Relaxed crystal structures

HgB2C8N8 (P-3m1), relaxed in HSE06+D3:
{"group": "P-3m1", "cell": {"a": 7.814, "c": 5.914}, "sites": [["Hg", "1a", 0, 0, 0], ["B", "2d", "1/3", "2/3", 0.3809], ["C", "2d", "1/3", "2/3", 0.6474], ["C", "6i", 0.2234, 0.7766, 0.2909], ["N", "2d", "1/3", "2/3", 0.8414], ["N", "6i", 0.1432, 0.8568, 0.2294]]}

HgGeB4C16N16 (P-3m1), relaxed in HSE06+D3:
{"group": "P-3m1", "cell": {"a": 7.795, "c": 11.876}, "sites": [["Hg", "1a", 0, 0, 0], ["Ge", "1b", 0, 0, 0.5], ["B", "2d", "1/3", "2/3", 0.1919], ["B", "2d", "1/3", "2/3", 0.6928], ["C", "2d", "1/3", "2/3", 0.3247], ["C", "2d", "1/3", "2/3", 0.8256], ["C", "6i", 0.2233, 0.7767, 0.1465], ["C", "6i", 0.2227, 0.7773, 0.6495], ["N", "2d", "1/3", "2/3", 0.4214], ["N", "2d", "1/3", "2/3", 0.9222], ["N", "6i", 0.141, 0.859, 0.6233], ["N", "6i", 0.1433, 0.8567, 0.1147]]}

Hg2In(BC4N4)3(CN)4 (P3m1), relaxed in HSE06+D3:
{"group": "P3m1", "cell": {"a": 7.912, "c": 12.888}, "sites": [["Hg", "1a", 0, 0, 0], ["Hg", "1a", 0, 0, 0.4391], ["In", "1b", "1/3", "2/3", 0.6864], ["B", "1b", "1/3", "2/3", 0.1719], ["B", "1c", "2/3", "1/3", 0.2751], ["B", "1c", "2/3", "1/3", 0.8253], ["C", "1b", "1/3", "2/3", 0.2945], ["C", "1b", "1/3", "2/3", 0.8498], ["C", "1c", "2/3", "1/3", 0.153], ["C", "1c", "2/3", "1/3", 0.7026], ["C", "3d", 0.1931, 0.8069, 0.615], ["C", "3d", 0.2242, 0.7758, 0.1304], ["C", "3d", 0.7754, 0.2246, 0.3153], ["C", "3d", 0.776, 0.224, 0.8663], ["N", "1b", "1/3", "2/3", 0.3836], ["N", "1b", "1/3", "2/3", 0.9389], ["N", "1c", "2/3", "1/3", 0.0641], ["N", "1c", "2/3", "1/3", 0.6134], ["N", "3d", 0.1292, 0.8708, 0.5579], ["N", "3d", 0.1449, 0.8551, 0.1023], ["N", "3d", 0.8552, 0.1448, 0.3411], ["N", "3d", 0.8556, 0.1444, 0.8936]]}

MgHgB4C16N16 (P-3m1), relaxed in HSE06+D3:
{"group": "P-3m1", "cell": {"a": 7.628, "c": 12.036}, "sites": [["Mg", "1a", 0, 0, 0], ["Hg", "1b", 0, 0, 0.5], ["B", "2d", "1/3", "2/3", 0.1755], ["B", "2d", "1/3", "2/3", 0.6962], ["C", "2d", "1/3", "2/3", 0.3069], ["C", "2d", "1/3", "2/3", 0.8266], ["C", "6i", 0.2199, 0.7801, 0.1311], ["C", "6i", 0.2218, 0.7782, 0.6508], ["N", "2d", "1/3", "2/3", 0.4023], ["N", "2d", "1/3", "2/3", 0.9218], ["N", "6i", 0.1382, 0.8618, 0.0993], ["N", "6i", 0.1408, 0.8592, 0.6177]]}

HgSnB4C16N16 (P-3m1), relaxed in HSE06+D3:
{"group": "P-3m1", "cell": {"a": 7.828, "c": 12.089}, "sites": [["Hg", "1a", 0, 0, 0], ["Sn", "1b", 0, 0, 0.5], ["B", "2d", "1/3", "2/3", 0.1895], ["B", "2d", "1/3", "2/3", 0.7058], ["C", "2d", "1/3", "2/3", 0.3203], ["C", "2d", "1/3", "2/3", 0.836], ["C", "6i", 0.2235, 0.7765, 0.6633], ["C", "6i", 0.2236, 0.7764, 0.1444], ["N", "2d", "1/3", "2/3", 0.4153], ["N", "2d", "1/3", "2/3", 0.9309], ["N", "6i", 0.1421, 0.8579, 0.6377], ["N", "6i", 0.1442, 0.8558, 0.1123]]}

HgZnB4C16N16 (P-3m1), relaxed in HSE06+D3:
{"group": "P-3m1", "cell": {"a": 7.6, "c": 12.076}, "sites": [["Hg", "1a", 0, 0, 0], ["Zn", "1b", 0, 0, 0.5], ["B", "2d", "1/3", "2/3", 0.1977], ["B", "2d", "1/3", "2/3", 0.6734], ["C", "2d", "1/3", "2/3", 0.3276], ["C", "2d", "1/3", "2/3", 0.8044], ["C", "6i", 0.2194, 0.7806, 0.6293], ["C", "6i", 0.2216, 0.7784, 0.152], ["N", "2d", "1/3", "2/3", 0.4225], ["N", "2d", "1/3", "2/3", 0.8995], ["N", "6i", 0.1371, 0.8629, 0.5984], ["N", "6i", 0.1407, 0.8593, 0.1179]]}

Hg2Ga(BC4N4)3(CN)4 (P3m1), relaxed in HSE06+D3:
{"group": "P3m1", "cell": {"a": 7.916, "c": 12.284}, "sites": [["Hg", "1a", 0, 0, 0], ["Hg", "1a", 0, 0, 0.4594], ["Ga", "1b", "1/3", "2/3", 0.6901], ["B", "1b", "1/3", "2/3", 0.1816], ["B", "1c", "2/3", "1/3", 0.2904], ["B", "1c", "2/3", "1/3", 0.8166], ["C", "1b", "1/3", "2/3", 0.3102], ["C", "1b", "1/3", "2/3", 0.847], ["C", "1c", "2/3", "1/3", 0.1623], ["C", "1c", "2/3", "1/3", 0.6878], ["C", "3d", 0.2024, 0.7976, 0.6299], ["C", "3d", 0.2241, 0.7759, 0.1383], ["C", "3d", 0.7753, 0.2247, 0.3325], ["C", "3d", 0.7759, 0.2241, 0.8602], ["N", "1b", "1/3", "2/3", 0.4037], ["N", "1b", "1/3", "2/3", 0.9404], ["N", "1c", "2/3", "1/3", 0.069], ["N", "1c", "2/3", "1/3", 0.5942], ["N", "3d", 0.1299, 0.8701, 0.5838], ["N", "3d", 0.1447, 0.8553, 0.1091], ["N", "3d", 0.8552, 0.1448, 0.359], ["N", "3d", 0.8551, 0.1449, 0.8899]]}

PbHgB4C16N16 (P-3m1), relaxed in HSE06+D3:
{"group": "P-3m1", "cell": {"a": 7.868, "c": 12.208}, "sites": [["Pb", "1a", 0, 0, 0], ["Hg", "1b", 0, 0, 0.5], ["B", "2d", "1/3", "2/3", 0.2115], ["B", "2d", "1/3", "2/3", 0.6861], ["C", "2d", "1/3", "2/3", 0.3402], ["C", "2d", "1/3", "2/3", 0.8157], ["C", "6i", 0.2238, 0.7762, 0.6418], ["C", "6i", 0.2246, 0.7754, 0.1679], ["N", "2d", "1/3", "2/3", 0.4341], ["N", "2d", "1/3", "2/3", 0.9099], ["N", "6i", 0.145, 0.855, 0.1381], ["N", "6i", 0.1446, 0.8554, 0.6107]]}

Hg2Al(BC4N4)3(CN)4 (P3m1), relaxed in HSE06+D3:
{"group": "P3m1", "cell": {"a": 7.933, "c": 12.231}, "sites": [["Hg", "1a", 0, 0, 0], ["Hg", "1a", 0, 0, 0.458], ["Al", "1b", "1/3", "2/3", 0.6878], ["B", "1b", "1/3", "2/3", 0.182], ["B", "1c", "2/3", "1/3", 0.2907], ["B", "1c", "2/3", "1/3", 0.8168], ["C", "1b", "1/3", "2/3", 0.3113], ["C", "1b", "1/3", "2/3", 0.8459], ["C", "1c", "2/3", "1/3", 0.1621], ["C", "1c", "2/3", "1/3", 0.6874], ["C", "3d", 0.202, 0.798, 0.6291], ["C", "3d", 0.2242, 0.7758, 0.1386], ["C", "3d", 0.7751, 0.2249, 0.3326], ["C", "3d", 0.7757, 0.2243, 0.8604], ["N", "1b", "1/3", "2/3", 0.4052], ["N", "1b", "1/3", "2/3", 0.9398], ["N", "1c", "2/3", "1/3", 0.0683], ["N", "1c", "2/3", "1/3", 0.5934], ["N", "3d", 0.1293, 0.8707, 0.5834], ["N", "3d", 0.145, 0.855, 0.1093], ["N", "3d", 0.8551, 0.1449, 0.3584], ["N", "3d", 0.8549, 0.1451, 0.8901]]}
